Relaxed surfaces of AlTa2CrO8 (Cmm2)

Miller indices refer to the conventional cell with roughly a = 6.5 Å, b = 6.5 Å, c = 6.0 Å. A slab's termination, or an adsorbate's site, needn't be the most stable one. Unless it was free, the lattice is the bulk crystal's, which may come from another functional.

A (010) slab (8 Al, 8 Cr, 64 O and 16 Ta atoms), relaxed in r2SCAN:
96
Lattice="8.8375 0 0 0.7708 8.8038 0 0 0 27.3769" pbc="T T F"
O 2.862 1.699 7.356
O 7.666 6.101 7.355
O 0.873 3.868 7.49
O 5.677 8.27 7.491
Ta 3.839 0.634 8.457
Ta 8.643 5.036 8.457
O 5.403 1.984 8.634
O 7.159 3.595 8.635
O 1.369 6.386 8.634
O 3.126 7.997 8.635
O 0.414 1.349 8.668
Cr 1.899 2.75 8.661
O 3.423 4.108 8.667
O 5.219 5.751 8.668
Cr 6.704 7.152 8.661
O 8.227 8.51 8.667
Ta 7.356 1.62 8.958
Al 5.304 3.856 8.988
Ta 3.323 6.021 8.958
Al 1.27 8.258 8.988
O 2.947 1.606 10.015
O 0.878 3.862 10.024
O 7.752 6.008 10.015
O 5.682 8.264 10.024
O 7.332 1.644 10.799
O 5.341 3.815 10.795
O 3.299 6.046 10.799
O 1.308 8.216 10.795
Al 2.922 1.633 11.855
Ta 0.96 3.774 11.9
Al 7.726 6.034 11.855
Ta 5.764 8.176 11.9
O 0.984 1.854 12.013
O 2.87 3.583 12.013
O 5.788 6.256 12.013
O 7.674 7.985 12.013
Cr 8.351 0.531 12.106
O 4.836 1.422 12.057
O 7.77 4.111 12.057
Cr 4.317 4.932 12.106
O 0.802 5.824 12.057
O 3.736 8.513 12.057
Ta 6.235 2.839 12.254
Ta 2.202 7.241 12.254
O 7.325 1.65 13.348
O 3.292 6.052 13.348
O 5.292 3.869 13.48
O 1.258 8.271 13.48
O 2.89 1.669 13.897
O 7.694 6.071 13.897
O 0.89 3.851 14.029
O 5.694 8.253 14.029
Ta 3.834 0.639 15.123
Ta 8.638 5.041 15.123
O 5.368 1.91 15.32
Cr 1.916 2.732 15.271
O 7.238 3.623 15.32
O 1.335 6.312 15.32
Cr 6.72 7.134 15.271
O 3.204 8.025 15.32
O 0.469 1.382 15.364
O 3.386 4.056 15.364
O 5.273 5.784 15.364
O 8.19 8.458 15.364
Ta 7.396 1.574 15.477
Al 5.325 3.834 15.522
Ta 3.363 5.976 15.477
Al 1.292 8.236 15.522
O 2.94 1.615 16.582
O 0.896 3.844 16.578
O 7.744 6.017 16.582
O 5.7 8.246 16.578
O 7.316 1.663 17.353
O 5.349 3.807 17.362
O 3.283 6.065 17.353
O 1.316 8.209 17.362
Al 2.902 1.656 18.389
Ta 0.918 3.818 18.419
Al 7.706 6.058 18.389
Ta 5.722 8.22 18.419
Cr 8.334 0.549 18.716
O 4.758 1.394 18.743
O 1.022 1.906 18.709
O 2.815 3.551 18.71
O 7.804 4.186 18.742
Cr 4.301 4.951 18.716
O 0.725 5.796 18.743
O 5.826 6.308 18.709
O 7.619 7.953 18.71
O 3.771 8.588 18.742
Ta 6.24 2.834 18.92
Ta 2.207 7.236 18.92
O 7.31 1.669 19.887
O 3.277 6.071 19.886
O 5.264 3.9 20.022
O 1.231 8.301 20.021

A (100) slab (8 Al, 8 Cr, 64 O and 16 Ta atoms), relaxed in r2SCAN:
96
Lattice="8.8448 0 0 0.7848 8.8099 0 0 0 27.222" pbc="T T F"
O 8.396 0.49 7.337
O 4.366 4.895 7.337
O 6.314 2.767 7.446
O 2.284 7.172 7.446
Ta 7.391 1.59 8.383
Ta 3.361 5.995 8.383
Al 5.318 3.855 8.544
Al 1.288 8.26 8.544
O 5.812 0.293 8.582
O 1.99 0.769 8.596
O 3.873 2.491 8.596
O 8.823 3.046 8.582
O 1.782 4.698 8.582
O 6.805 5.174 8.596
O 8.688 6.896 8.596
O 4.793 7.451 8.582
Ta 3.873 0.6 8.935
Cr 1.913 2.744 8.864
Ta 8.688 5.005 8.935
Cr 6.728 7.149 8.864
O 8.352 0.538 9.887
O 6.289 2.795 9.934
O 4.322 4.943 9.887
O 2.259 7.2 9.934
O 3.875 0.598 10.773
O 1.895 2.763 10.754
O 8.689 5.003 10.773
O 6.71 7.168 10.754
Cr 8.342 0.549 11.808
Ta 6.241 2.845 11.808
Cr 4.312 4.954 11.808
Ta 2.211 7.25 11.808
O 1.505 0.355 11.945
O 4.328 2.937 11.944
O 6.32 4.76 11.945
O 9.143 7.342 11.944
O 6.367 0.804 11.976
O 8.264 2.538 11.977
O 2.337 5.209 11.976
O 4.234 6.943 11.977
Al 2.906 1.657 12.057
Al 7.721 6.062 12.057
Ta 0.964 3.78 12.188
Ta 5.778 8.185 12.188
O 3.892 0.58 13.253
O 1.956 2.696 13.33
O 8.706 4.985 13.253
O 6.771 7.101 13.33
O 8.393 0.493 13.892
O 4.363 4.898 13.892
O 6.299 2.782 13.969
O 2.269 7.187 13.969
Ta 7.401 1.578 15.034
Ta 3.371 5.983 15.034
O 5.856 0.336 15.246
O 8.775 3.006 15.245
Al 5.314 3.859 15.165
O 1.826 4.741 15.246
O 4.745 7.411 15.245
Al 1.284 8.264 15.165
O 1.92 0.734 15.277
O 3.913 2.557 15.278
O 6.735 5.139 15.277
O 8.727 6.962 15.278
Ta 3.834 0.643 15.414
Cr 1.904 2.752 15.414
Ta 8.649 5.048 15.414
Cr 6.719 7.157 15.414
O 6.283 2.801 16.449
O 2.253 7.206 16.449
O 8.332 0.56 16.468
O 4.302 4.965 16.468
O 3.88 0.591 17.288
O 1.915 2.741 17.335
O 8.695 4.996 17.288
O 6.73 7.146 17.335
Ta 6.281 2.802 18.287
Ta 2.251 7.207 18.287
Cr 8.349 0.54 18.359
Cr 4.319 4.945 18.359
O 1.464 0.288 18.626
O 6.415 0.844 18.64
O 8.219 2.494 18.64
O 4.397 2.97 18.626
O 6.279 4.693 18.626
O 2.385 5.249 18.64
O 4.189 6.899 18.64
O 9.212 7.375 18.626
Al 2.91 1.652 18.678
Al 7.725 6.057 18.678
Ta 0.952 3.792 18.839
Ta 5.767 8.197 18.839
O 3.905 0.564 19.776
O 8.72 4.969 19.776
O 1.959 2.693 19.885
O 6.774 7.098 19.885

A (110) slab (6 Al, 6 Cr, 48 O and 12 Ta atoms), relaxed in r2SCAN with the first 24 atoms held:
72
Lattice="7.5435 0 0 -1.907 7.2984 0 0 0 28.2788" pbc="T T F"
O 4.017 1.593 12.074
O 1.701 3.366 12.061
O -0.708 5.243 12.074
O 4.519 7.015 12.061
Ta 5.844 1.303 12.963
Al 3.415 3.179 12.963
Ta 1.119 4.952 12.963
Al -1.31 6.829 12.963
O -0.017 1.142 13.864
O 5.102 2.998 13.851
O 2.801 4.791 13.864
O 0.376 6.647 13.851
O 2.585 2.105 14.318
O 5.403 5.755 14.318
O 4.893 0.258 14.37
O 0.168 3.907 14.37
Ta 3.079 0.522 15.268
Cr 0.816 2.269 15.268
Ta 5.897 4.171 15.268
Cr 3.634 5.919 15.268
O 1.422 0.6 16.218
O 6.611 2.483 16.166
O 4.24 4.249 16.218
O 1.886 6.132 16.166
O 4.239 1.873 7.396
O 1.892 3.551 7.385
O -0.486 5.523 7.396
O 4.71 7.2 7.385
Ta 5.722 1.218 8.313
Ta 0.997 4.867 8.313
Al 3.382 3.161 8.419
Al -1.343 6.811 8.419
O 0.068 1.257 9.143
O 2.886 4.906 9.143
O 5.185 3.115 9.198
O 0.46 6.765 9.198
O 4.921 0.278 9.733
O 2.621 2.142 9.743
O 0.196 3.928 9.733
O 5.439 5.792 9.743
Cr 0.814 2.272 10.609
Cr 3.632 5.921 10.609
Ta 3.044 0.507 10.678
Ta 5.862 4.156 10.678
O 6.614 2.492 11.534
O 1.889 6.142 11.534
O 1.396 0.609 11.592
O 4.214 4.258 11.592
O 4.027 1.591 16.687
O 1.713 3.332 16.699
O -0.698 5.24 16.687
O 4.531 6.982 16.699
Ta 5.841 1.26 17.559
Al 3.405 3.153 17.612
Ta 1.116 4.909 17.559
Al -1.32 6.802 17.612
O 5.099 3.029 18.437
O 0.374 6.678 18.437
O 0.006 1.212 18.459
O 2.825 4.862 18.459
O 4.946 0.404 19.034
O 2.675 2.183 19.026
O 0.221 4.053 19.034
O 5.494 5.833 19.026
Cr 0.814 2.3 19.829
Cr 3.632 5.949 19.829
Ta 3.003 0.37 19.868
Ta 5.821 4.02 19.868
O 6.759 2.725 20.826
O 2.033 6.374 20.826
O 1.542 0.862 20.876
O 4.36 4.511 20.876
